Relaxed structures from a DFT study of C on N's site next to C on Si's site in Si3N4 (P63/m)

They can include metastable forms, forms that only their symmetry keeps from distorting, and reference structures, such as a clean host or a free molecule. Many lattices were held, and may come from another functional. Learned potentials proposed many of the starting structures, and made any amorphous part.

A supercell with the defect (2 C, 47 N and 35 Si atoms, charge +2, net moment 1 μB), relaxed in r2SCAN:
84
Lattice="3.8027 -6.5865 -5.8122 3.8027 6.5865 -5.8122 7.6055 0 5.8122" pbc="T T T"
N 6.206 -1.976 -9.437
N 9.884 -0.141 -9.408
N 6.627 2.19 -9.346
Si 5.391 -1.537 -7.973
Si 10.002 -1.154 -7.991
N 5.263 0.2 -7.952
Si 7.407 2.72 -7.865
Si 7.829 -2.684 -6.529
N 6.226 -2.02 -6.529
N 9.994 -0.188 -6.544
Si 5.102 1.107 -6.502
Si 9.894 1.548 -6.542
N 6.522 2.2 -6.317
N 5.159 -4.647 -5.071
N 8.632 -2.173 -5.091
N 11.394 -2.196 -5.129
Si 5.399 -1.566 -5.076
Si 12.984 -1.523 -5.086
Si 10.025 -1.144 -5.093
N 5.157 0.147 -5.086
N 12.87 0.207 -5.064
N 9.171 2.147 -5.079
C 6.988 2.573 -5.081
C 8.275 3.285 -5.084
N 4.739 4.445 -5.081
Si 5.614 5.852 -5.077
Si 3.573 -3.912 -5.045
N 3.807 -2.211 -5.043
N 6.52 2.192 -3.849
N 10.01 -0.181 -3.654
Si 5.099 1.108 -3.672
N 3.77 2.187 -3.652
Si 6.008 -4.969 -3.587
N 7.614 -4.399 -3.643
Si 7.843 -2.681 -3.636
N 6.235 -2.009 -3.627
N 2.395 -0.212 -3.616
Si 12.846 1.146 -3.597
Si 9.89 1.544 -3.616
N 11.479 2.187 -3.583
Si 3.957 3.89 -3.599
Si 7.391 2.686 -2.284
N 7.592 4.406 -2.331
Si 11.17 -3.903 -2.199
N 8.666 -2.186 -2.204
N 11.403 -2.188 -2.187
Si 5.442 -1.516 -2.169
Si 2.414 -1.151 -2.159
Si 10.035 -1.141 -2.197
N 5.226 0.208 -2.215
N 8.962 1.972 -2.219
N 4.819 4.39 -2.185
Si 9.21 5.068 -2.206
N 5.183 -4.558 -2.117
N 3.819 -2.153 -2.014
N 7.675 -4.396 -0.757
N 6.339 -1.93 -0.757
Si 2.205 1.615 -0.752
N 6.577 2.168 -0.805
Si 11.568 3.887 -0.755
Si 9.03 -5.447 -0.724
N 10.417 -4.42 -0.713
Si 7.892 -2.684 -0.742
N 10.004 -0.207 -0.732
N 2.293 -0.142 -0.739
Si 5.183 1.118 -0.74
Si 9.767 1.506 -0.738
N 3.817 2.185 -0.729
N 11.371 2.184 -0.717
N 10.005 4.605 -0.738
N 8.675 -2.206 0.73
Si 5.495 -1.639 0.718
Si 10.045 -1.156 0.729
N 5.136 0.093 0.707
N 8.946 1.956 0.709
Si 7.368 2.672 0.682
N 6.568 2.151 2.142
Si 7.881 -2.69 2.188
N 6.325 -1.943 2.205
Si 5.173 1.109 2.16
Si 9.772 1.511 2.165
N 5.204 0.193 3.63
N 8.967 2.007 3.612
N 8.663 -2.213 3.667

A supercell with the defect (2 C, 47 N and 35 Si atoms, charge +2, net moment 1 μB), relaxed in HSE06:
84
Lattice="3.8027 -6.5865 -5.8122 3.8027 6.5865 -5.8122 7.6055 0 5.8122" pbc="T T T"
N 6.204 -1.975 -9.438
N 9.883 -0.139 -9.408
N 6.629 2.187 -9.344
Si 5.39 -1.538 -7.974
Si 10.003 -1.153 -7.992
N 5.26 0.2 -7.95
Si 7.407 2.72 -7.862
Si 7.831 -2.685 -6.529
N 6.226 -2.023 -6.53
N 9.996 -0.187 -6.545
Si 5.099 1.106 -6.5
Si 9.898 1.55 -6.541
N 6.521 2.2 -6.309
N 5.158 -4.653 -5.07
N 8.632 -2.172 -5.09
N 11.393 -2.195 -5.132
Si 5.399 -1.568 -5.077
Si 12.983 -1.523 -5.087
Si 10.026 -1.143 -5.094
N 5.156 0.146 -5.084
N 12.869 0.207 -5.064
N 9.173 2.149 -5.079
C 6.987 2.565 -5.08
C 8.278 3.273 -5.083
N 4.732 4.456 -5.081
Si 5.608 5.862 -5.077
Si 3.572 -3.913 -5.044
N 3.808 -2.212 -5.042
N 6.52 2.191 -3.852
N 10.011 -0.179 -3.655
Si 5.097 1.107 -3.671
N 3.77 2.189 -3.652
Si 6.008 -4.967 -3.585
N 7.616 -4.401 -3.644
Si 7.845 -2.683 -3.636
N 6.234 -2.013 -3.628
N 2.397 -0.21 -3.617
Si 12.846 1.145 -3.596
Si 9.892 1.546 -3.616
N 11.482 2.187 -3.581
Si 3.956 3.893 -3.599
Si 7.391 2.686 -2.286
N 7.591 4.406 -2.337
Si 11.169 -3.901 -2.2
N 8.666 -2.184 -2.203
N 11.401 -2.187 -2.188
Si 5.441 -1.521 -2.169
Si 2.416 -1.149 -2.16
Si 10.036 -1.138 -2.198
N 5.227 0.206 -2.214
N 8.962 1.972 -2.219
N 4.819 4.392 -2.186
Si 9.208 5.066 -2.207
N 5.182 -4.557 -2.115
N 3.818 -2.154 -2.012
N 7.678 -4.396 -0.759
N 6.337 -1.937 -0.758
Si 2.206 1.617 -0.753
N 6.577 2.169 -0.807
Si 11.567 3.89 -0.755
Si 9.031 -5.449 -0.724
N 10.418 -4.42 -0.714
Si 7.894 -2.685 -0.741
N 10.006 -0.205 -0.733
N 2.293 -0.139 -0.739
Si 5.184 1.115 -0.738
Si 9.767 1.509 -0.738
N 3.819 2.184 -0.728
N 11.371 2.187 -0.715
N 10.002 4.605 -0.739
N 8.676 -2.204 0.731
Si 5.496 -1.646 0.718
Si 10.048 -1.154 0.728
N 5.14 0.089 0.707
N 8.945 1.957 0.71
Si 7.366 2.674 0.68
N 6.567 2.153 2.141
Si 7.883 -2.69 2.189
N 6.324 -1.95 2.205
Si 5.174 1.107 2.159
Si 9.772 1.514 2.165
N 5.206 0.191 3.63
N 8.967 2.009 3.612
N 8.663 -2.209 3.668

A supercell with the defect (2 C, 47 N and 35 Si atoms, charge +2, net moment 1 μB), relaxed in PBEsol:
84
Lattice="3.8027 -6.5865 -5.8122 3.8027 6.5865 -5.8122 7.6055 0 5.8122" pbc="T T T"
N 6.217 -1.986 -9.438
N 9.897 -0.124 -9.397
N 6.615 2.186 -9.34
Si 5.398 -1.556 -7.973
Si 10.018 -1.141 -7.989
N 5.264 0.184 -7.951
Si 7.384 2.724 -7.854
Si 7.85 -2.689 -6.531
N 6.234 -2.045 -6.529
N 9.999 -0.175 -6.54
Si 5.092 1.094 -6.502
Si 9.887 1.562 -6.54
N 6.505 2.201 -6.312
N 5.138 -4.677 -5.07
N 8.646 -2.17 -5.09
N 11.396 -2.197 -5.132
Si 5.409 -1.585 -5.075
Si 12.992 -1.538 -5.086
Si 10.037 -1.132 -5.091
N 5.159 0.13 -5.086
N 12.867 0.195 -5.064
N 9.156 2.167 -5.076
C 6.972 2.578 -5.08
C 8.259 3.286 -5.083
N 4.758 4.46 -5.082
Si 5.597 5.902 -5.077
Si 3.553 -3.919 -5.042
N 3.813 -2.219 -5.04
N 6.506 2.191 -3.851
N 10.015 -0.167 -3.653
Si 5.091 1.094 -3.671
N 3.773 2.19 -3.655
Si 6.001 -4.952 -3.578
N 7.615 -4.399 -3.643
Si 7.862 -2.686 -3.635
N 6.242 -2.032 -3.626
N 2.408 -0.197 -3.62
Si 12.839 1.132 -3.596
Si 9.885 1.559 -3.614
N 11.48 2.187 -3.582
Si 3.979 3.894 -3.602
Si 7.372 2.686 -2.291
N 7.594 4.404 -2.336
Si 11.15 -3.901 -2.203
N 8.679 -2.182 -2.202
N 11.401 -2.188 -2.189
Si 5.447 -1.536 -2.167
Si 2.428 -1.136 -2.162
Si 10.045 -1.126 -2.197
N 5.228 0.192 -2.215
N 8.951 1.981 -2.219
N 4.839 4.392 -2.185
Si 9.215 5.051 -2.207
N 5.169 -4.545 -2.111
N 3.82 -2.152 -2.007
N 7.674 -4.395 -0.757
N 6.345 -1.939 -0.751
N 2.304 -0.123 -0.75
Si 2.202 1.633 -0.76
N 6.564 2.164 -0.809
Si 11.587 3.891 -0.754
Si 9.019 -5.462 -0.725
N 10.404 -4.425 -0.715
Si 7.905 -2.684 -0.738
N 10.018 -0.193 -0.731
Si 5.176 1.1 -0.737
Si 9.763 1.523 -0.739
N 3.822 2.183 -0.729
N 11.373 2.188 -0.716
N 10.015 4.596 -0.738
N 8.694 -2.204 0.73
Si 5.477 -1.658 0.719
Si 10.062 -1.145 0.728
N 5.122 0.077 0.707
N 8.937 1.967 0.708
Si 7.351 2.674 0.678
N 6.553 2.145 2.139
Si 7.897 -2.689 2.186
N 6.332 -1.953 2.201
Si 5.161 1.093 2.156
Si 9.769 1.528 2.161
N 5.194 0.178 3.63
N 8.957 2.023 3.606
N 8.681 -2.211 3.665

A supercell with the defect (2 C, 47 N and 35 Si atoms, charge +2, net moment 1 μB), relaxed in RPBE:
84
Lattice="3.8027 -6.5865 -5.8122 3.8027 6.5865 -5.8122 7.6055 0 5.8122" pbc="T T T"
N 6.217 -1.982 -9.438
N 9.901 -0.129 -9.398
N 6.617 2.185 -9.342
Si 5.397 -1.552 -7.974
Si 10.016 -1.144 -7.989
N 5.27 0.187 -7.951
Si 7.388 2.723 -7.858
Si 7.846 -2.686 -6.531
N 6.233 -2.039 -6.529
N 9.993 -0.177 -6.541
Si 5.097 1.096 -6.503
Si 9.884 1.559 -6.539
N 6.511 2.2 -6.316
N 5.136 -4.691 -5.071
N 8.64 -2.166 -5.09
N 11.395 -2.197 -5.133
Si 5.409 -1.581 -5.075
Si 12.991 -1.535 -5.086
Si 10.033 -1.134 -5.092
N 5.164 0.133 -5.086
N 12.87 0.197 -5.064
N 9.15 2.157 -5.077
C 6.976 2.583 -5.08
C 8.261 3.298 -5.083
N 4.757 4.462 -5.082
Si 5.584 5.911 -5.077
Si 3.555 -3.922 -5.043
N 3.814 -2.221 -5.04
N 6.511 2.19 -3.847
N 10.009 -0.169 -3.654
Si 5.095 1.097 -3.671
N 3.774 2.19 -3.655
Si 6.003 -4.959 -3.577
N 7.615 -4.399 -3.645
Si 7.858 -2.684 -3.635
N 6.242 -2.026 -3.626
N 2.405 -0.202 -3.619
Si 12.839 1.135 -3.596
Si 9.881 1.555 -3.615
N 11.477 2.187 -3.582
Si 3.977 3.895 -3.602
Si 7.375 2.684 -2.287
N 7.595 4.403 -2.337
Si 11.153 -3.904 -2.203
N 8.676 -2.181 -2.203
N 11.401 -2.188 -2.19
Si 5.448 -1.531 -2.166
Si 2.427 -1.14 -2.161
Si 10.042 -1.128 -2.197
N 5.233 0.196 -2.216
N 8.95 1.973 -2.218
N 4.834 4.395 -2.186
Si 9.215 5.055 -2.207
N 5.167 -4.552 -2.112
N 3.822 -2.153 -2.005
N 7.671 -4.394 -0.756
N 6.35 -1.926 -0.751
Si 2.203 1.627 -0.761
N 6.568 2.161 -0.806
Si 11.585 3.892 -0.753
Si 9.019 -5.459 -0.725
N 10.407 -4.428 -0.716
Si 7.903 -2.682 -0.738
N 10.013 -0.197 -0.731
N 2.308 -0.129 -0.749
Si 5.177 1.102 -0.737
Si 9.764 1.519 -0.739
N 3.821 2.184 -0.729
N 11.373 2.187 -0.715
N 10.014 4.6 -0.738
N 8.692 -2.204 0.73
Si 5.481 -1.651 0.719
Si 10.061 -1.148 0.729
N 5.117 0.079 0.707
N 8.937 1.96 0.708
Si 7.354 2.671 0.679
N 6.557 2.141 2.139
Si 7.894 -2.688 2.187
N 6.336 -1.94 2.202
Si 5.162 1.094 2.156
Si 9.769 1.523 2.162
N 5.196 0.181 3.63
N 8.957 2.015 3.607
N 8.678 -2.21 3.665
